Relaxed structures: P4/nmm SnO(001) on P21/c Sr2B2O5(001)

6 cells of SnO(001) on 2 of Sr2B2O5(001), with [110] along [010]; the film is strained by −0.7% and −4.1% in the plane and +1.9% along its normal. The learned potential PET-MAD placed the film on the substrate, for up to three pairs of terminations. DFT then relaxed up to 6 Å on each side of the interface, with the rest of the substrate held and the rest of the film rigid, and the same atoms of each slab alone.

The interface (32 B, 140 O, 60 Sn and 32 Sr atoms), relaxed in r2SCAN+rVV10:
264
Lattice="5.3353 0 0 0 15.4451 0 0 0 60.48" pbc="T T F"
O 4.655 6.994 6.835
O 4.655 14.717 6.835
Sr 3.099 1.355 7.099
O 1.507 3.147 7.119
Sr 3.099 9.078 7.099
O 1.507 10.869 7.119
O 4.436 3.324 7.293
O 4.436 11.046 7.293
Sr 2.914 5.225 7.35
Sr 2.914 12.948 7.35
B 0.358 3.572 7.683
B 0.358 11.294 7.683
B 0.14 7.442 7.805
B 0.14 15.165 7.805
O 1.495 7.328 7.926
O 1.495 15.051 7.926
O 4.725 0.465 8.812
O 0.604 4.434 8.834
O 4.725 8.187 8.812
O 0.604 12.157 8.834
O 3.778 5.241 9.667
O 3.778 12.964 9.667
B 5.131 5.141 9.786
B 5.131 12.864 9.786
B 4.945 1.266 9.957
B 4.945 8.989 9.957
Sr 2.409 7.31 10.38
Sr 2.409 15.033 10.38
O 0.817 1.459 10.526
O 3.793 1.725 10.518
O 0.817 9.182 10.526
O 3.793 9.448 10.518
Sr 2.191 3.531 10.72
Sr 2.191 11.253 10.72
O 0.537 5.647 10.813
O 0.537 13.37 10.813
O 3.176 7.284 12.737
O 3.176 15.006 12.737
Sr 4.854 1.72 12.828
Sr 4.854 9.443 12.828
O 3.486 3.795 12.983
O 3.486 11.518 12.983
O 1.132 3.505 13.06
O 1.132 11.227 13.06
Sr 5.094 5.646 13.164
Sr 5.094 13.369 13.164
B 2.296 3.959 13.6
B 2.296 11.681 13.6
B 2.42 0.102 13.732
B 2.42 7.825 13.732
O 1.073 0.01 13.87
O 1.073 7.733 13.87
O 3.22 0.867 14.655
O 3.22 8.59 14.655
O 2.116 4.722 14.786
O 2.116 12.445 14.786
O 4.263 5.579 15.571
O 4.263 13.302 15.571
B 2.916 5.487 15.709
B 2.916 13.21 15.709
B 3.039 1.631 15.841
B 3.039 9.354 15.841
Sr 0.241 7.666 16.277
Sr 0.241 15.389 16.277
O 4.203 2.085 16.381
O 4.203 9.807 16.381
O 1.849 1.794 16.458
O 1.849 9.517 16.458
Sr 0.482 3.87 16.613
Sr 0.482 11.592 16.613
O 2.16 6.029 16.704
O 2.16 13.751 16.704
O 4.827 7.639 18.638
O 4.827 15.361 18.638
Sr 3.149 2.075 18.73
Sr 3.149 9.798 18.73
O 4.517 4.151 18.885
O 4.517 11.873 18.885
O 1.536 3.86 18.962
O 1.536 11.583 18.962
Sr 2.909 6.002 19.066
Sr 2.909 13.724 19.066
B 0.372 4.314 19.502
B 0.372 12.037 19.502
B 0.248 0.458 19.634
B 0.248 8.18 19.634
O 1.595 0.366 19.772
O 1.595 8.088 19.772
O 4.783 1.223 20.556
O 4.783 8.945 20.556
O 0.552 5.078 20.688
O 0.552 12.8 20.688
O 3.74 5.935 21.472
O 3.74 13.657 21.472
B 5.088 5.843 21.61
B 5.088 13.565 21.61
B 4.964 1.986 21.742
B 4.964 9.709 21.742
Sr 2.426 0.299 22.179
Sr 2.426 8.022 22.179
O 3.8 2.441 22.282
O 3.8 10.163 22.282
O 0.819 2.15 22.359
O 0.819 9.872 22.359
Sr 2.186 4.225 22.514
Sr 2.186 11.948 22.514
O 0.508 6.384 22.606
O 0.508 14.107 22.606
O 3.187 0.271 24.513
O 3.214 8.01 24.525
Sr 4.851 2.419 24.627
Sr 4.863 10.14 24.618
O 3.485 4.495 24.798
O 1.114 11.952 24.843
O 3.476 12.201 24.832
O 1.127 4.212 24.861
Sr 5.086 6.358 24.956
Sr 5.062 14.079 24.954
B 2.288 4.684 25.393
B 2.27 12.406 25.401
B 2.448 0.783 25.534
B 2.47 8.519 25.547
O 1.093 0.701 25.654
O 1.115 8.431 25.658
O 3.254 1.482 26.486
O 2.088 5.5 26.534
O 3.282 9.22 26.504
O 2.056 13.219 26.543
O 4.212 6.312 27.402
O 4.173 14.057 27.408
B 2.857 6.236 27.531
B 3.057 2.343 27.637
B 2.826 13.921 27.561
B 2.999 10.07 27.651
Sr 0.284 0.688 27.98
Sr 0.212 8.425 27.974
O 1.729 10.312 27.998
O 1.824 2.589 28.104
O 4.238 2.77 28.137
Sr 0.467 4.568 28.216
Sr 0.395 12.283 28.216
O 4.126 10.495 28.268
O 2.057 6.725 28.502
O 2.028 14.339 28.572
Sn 3.867 8.439 31.374
Sn 1.215 11.096 31.449
Sn 3.942 13.615 31.425
Sn 1.109 0.791 31.468
Sn 3.693 3.378 31.552
Sn 1.034 5.822 31.552
O 2.463 7.175 32.495
O 2.555 9.758 32.513
O 2.562 14.922 32.478
O 5.219 9.763 32.58
O 2.605 12.349 32.606
O 2.365 2.042 32.704
O 5.04 2.05 32.672
O 5.127 7.183 32.714
O 5.269 12.334 32.745
O 5.226 14.917 32.705
O 2.326 4.625 32.806
O 4.998 4.607 32.838
Sn 1.197 8.492 33.748
Sn 3.781 0.726 33.81
Sn 3.887 11.026 33.791
Sn 1.262 13.644 33.815
Sn 1.029 3.295 33.935
Sn 3.716 5.955 33.893
Sn 1.138 0.754 36.372
Sn 3.806 3.328 36.372
Sn 1.138 5.902 36.372
Sn 3.806 8.476 36.372
Sn 1.138 11.05 36.372
Sn 3.806 13.625 36.372
O 2.47 2.041 37.552
O 5.14 2.041 37.553
O 2.472 4.615 37.553
O 5.138 4.615 37.552
O 2.47 7.189 37.552
O 5.14 7.189 37.553
O 2.472 9.764 37.553
O 5.138 9.763 37.552
O 2.47 12.338 37.552
O 5.14 12.338 37.553
O 2.472 14.912 37.553
O 5.138 14.912 37.552
Sn 3.806 0.755 38.734
Sn 1.139 3.329 38.734
Sn 3.806 5.903 38.734
Sn 1.139 8.477 38.734
Sn 3.806 11.051 38.734
Sn 1.139 13.626 38.734
Sn 1.138 0.754 41.235
Sn 3.806 3.328 41.235
Sn 1.138 5.902 41.235
Sn 3.806 8.476 41.235
Sn 1.138 11.05 41.235
Sn 3.806 13.625 41.235
O 2.47 2.041 42.416
O 5.14 2.041 42.417
O 2.472 4.615 42.417
O 5.138 4.615 42.416
O 2.47 7.189 42.416
O 5.14 7.189 42.417
O 2.472 9.764 42.417
O 5.138 9.763 42.416
O 2.47 12.338 42.416
O 5.14 12.338 42.417
O 2.472 14.912 42.417
O 5.138 14.912 42.416
Sn 3.806 0.755 43.597
Sn 1.139 3.329 43.597
Sn 3.806 5.903 43.597
Sn 1.139 8.477 43.597
Sn 3.806 11.051 43.597
Sn 1.139 13.626 43.597
Sn 1.138 0.754 46.099
Sn 3.806 3.328 46.099
Sn 1.138 5.902 46.099
Sn 3.806 8.476 46.099
Sn 1.138 11.05 46.099
Sn 3.806 13.625 46.099
O 2.47 2.041 47.279
O 5.14 2.041 47.28
O 2.472 4.615 47.28
O 5.138 4.615 47.279
O 2.47 7.189 47.279
O 5.14 7.189 47.28
O 2.472 9.764 47.28
O 5.138 9.763 47.279
O 2.47 12.338 47.279
O 5.14 12.338 47.28
O 2.472 14.912 47.28
O 5.138 14.912 47.279
Sn 3.806 0.755 48.461
Sn 1.139 3.329 48.461
Sn 3.806 5.903 48.461
Sn 1.139 8.477 48.461
Sn 3.806 11.051 48.461
Sn 1.139 13.626 48.461
Sn 1.139 0.762 51.061
Sn 3.807 3.337 51.061
Sn 1.139 5.911 51.061
Sn 3.807 8.485 51.061
Sn 1.139 11.059 51.061
Sn 3.807 13.633 51.061
O 2.472 2.05 52.24
O 5.14 2.05 52.241
O 2.472 4.624 52.241
O 5.139 4.624 52.24
O 2.472 7.198 52.24
O 5.14 7.198 52.241
O 2.472 9.772 52.241
O 5.139 9.772 52.24
O 2.472 12.346 52.24
O 5.14 12.346 52.241
O 2.472 14.921 52.241
O 5.139 14.921 52.24
Sn 3.808 0.763 53.435
Sn 1.14 3.337 53.435
Sn 3.808 5.911 53.435
Sn 1.14 8.485 53.435
Sn 3.808 11.059 53.435
Sn 1.14 13.633 53.435

The strained slab of P4/nmm SnO(001) alone (60 O and 60 Sn atoms), relaxed in r2SCAN+rVV10:
120
Lattice="5.3353 0 0 0 15.4451 0 0 0 35.84" pbc="T T F"
Sn 1.153 0.753 6.938
Sn 3.819 3.328 6.939
Sn 1.152 5.902 6.938
Sn 3.82 8.476 6.938
Sn 1.153 11.051 6.938
Sn 3.82 13.626 6.938
O 2.486 2.041 8.126
O 5.153 2.04 8.124
O 2.484 4.615 8.125
O 5.153 4.615 8.125
O 2.486 7.189 8.124
O 5.154 7.189 8.125
O 2.486 9.763 8.124
O 5.154 9.763 8.125
O 2.486 12.338 8.124
O 5.154 12.338 8.125
O 2.487 14.912 8.125
O 5.154 14.912 8.124
Sn 3.82 0.753 9.306
Sn 1.151 3.327 9.307
Sn 3.819 5.901 9.307
Sn 1.153 8.476 9.307
Sn 3.82 11.051 9.307
Sn 1.153 13.625 9.306
Sn 1.153 0.75 11.876
Sn 3.82 3.324 11.876
Sn 1.153 5.899 11.876
Sn 3.82 8.473 11.876
Sn 1.153 11.047 11.876
Sn 3.82 13.621 11.876
O 2.485 2.037 13.056
O 5.154 2.038 13.057
O 2.487 4.612 13.057
O 5.152 4.612 13.056
O 2.485 7.186 13.056
O 5.154 7.186 13.057
O 2.487 9.76 13.057
O 5.152 9.76 13.056
O 2.485 12.334 13.056
O 5.154 12.334 13.057
O 2.487 14.909 13.057
O 5.152 14.908 13.056
Sn 3.821 0.751 14.238
Sn 1.153 3.325 14.238
Sn 3.821 5.899 14.238
Sn 1.153 8.474 14.238
Sn 3.821 11.048 14.238
Sn 1.153 13.622 14.238
Sn 1.153 0.75 16.739
Sn 3.82 3.324 16.739
Sn 1.153 5.899 16.739
Sn 3.82 8.473 16.739
Sn 1.153 11.047 16.739
Sn 3.82 13.621 16.739
O 2.485 2.037 17.92
O 5.154 2.038 17.921
O 2.487 4.612 17.921
O 5.152 4.612 17.92
O 2.485 7.186 17.92
O 5.154 7.186 17.921
O 2.487 9.76 17.921
O 5.152 9.76 17.92
O 2.485 12.334 17.92
O 5.154 12.334 17.921
O 2.487 14.909 17.921
O 5.152 14.908 17.92
Sn 3.821 0.751 19.102
Sn 1.153 3.325 19.102
Sn 3.821 5.899 19.102
Sn 1.153 8.474 19.102
Sn 3.821 11.048 19.102
Sn 1.153 13.622 19.102
Sn 1.153 0.75 21.603
Sn 3.82 3.324 21.603
Sn 1.153 5.899 21.603
Sn 3.82 8.473 21.603
Sn 1.153 11.047 21.603
Sn 3.82 13.621 21.603
O 2.485 2.037 22.783
O 5.154 2.038 22.784
O 2.487 4.612 22.784
O 5.152 4.612 22.783
O 2.485 7.186 22.783
O 5.154 7.186 22.784
O 2.487 9.76 22.784
O 5.152 9.76 22.783
O 2.485 12.334 22.783
O 5.154 12.334 22.784
O 2.487 14.909 22.784
O 5.152 14.908 22.783
Sn 3.821 0.751 23.965
Sn 1.153 3.325 23.965
Sn 3.821 5.899 23.965
Sn 1.153 8.474 23.965
Sn 3.821 11.048 23.965
Sn 1.153 13.622 23.965
Sn 1.154 0.759 26.565
Sn 3.822 3.333 26.565
Sn 1.154 5.907 26.565
Sn 3.822 8.481 26.565
Sn 1.154 11.056 26.565
Sn 3.822 13.63 26.565
O 2.486 2.046 27.745
O 5.154 2.046 27.745
O 2.487 4.62 27.745
O 5.154 4.62 27.745
O 2.486 7.195 27.745
O 5.154 7.195 27.745
O 2.487 9.769 27.745
O 5.154 9.769 27.745
O 2.486 12.343 27.745
O 5.154 12.343 27.745
O 2.487 14.917 27.745
O 5.154 14.917 27.745
Sn 3.822 0.759 28.939
Sn 1.154 3.333 28.939
Sn 3.822 5.907 28.939
Sn 1.154 8.482 28.939
Sn 3.822 11.056 28.939
Sn 1.154 13.63 28.939
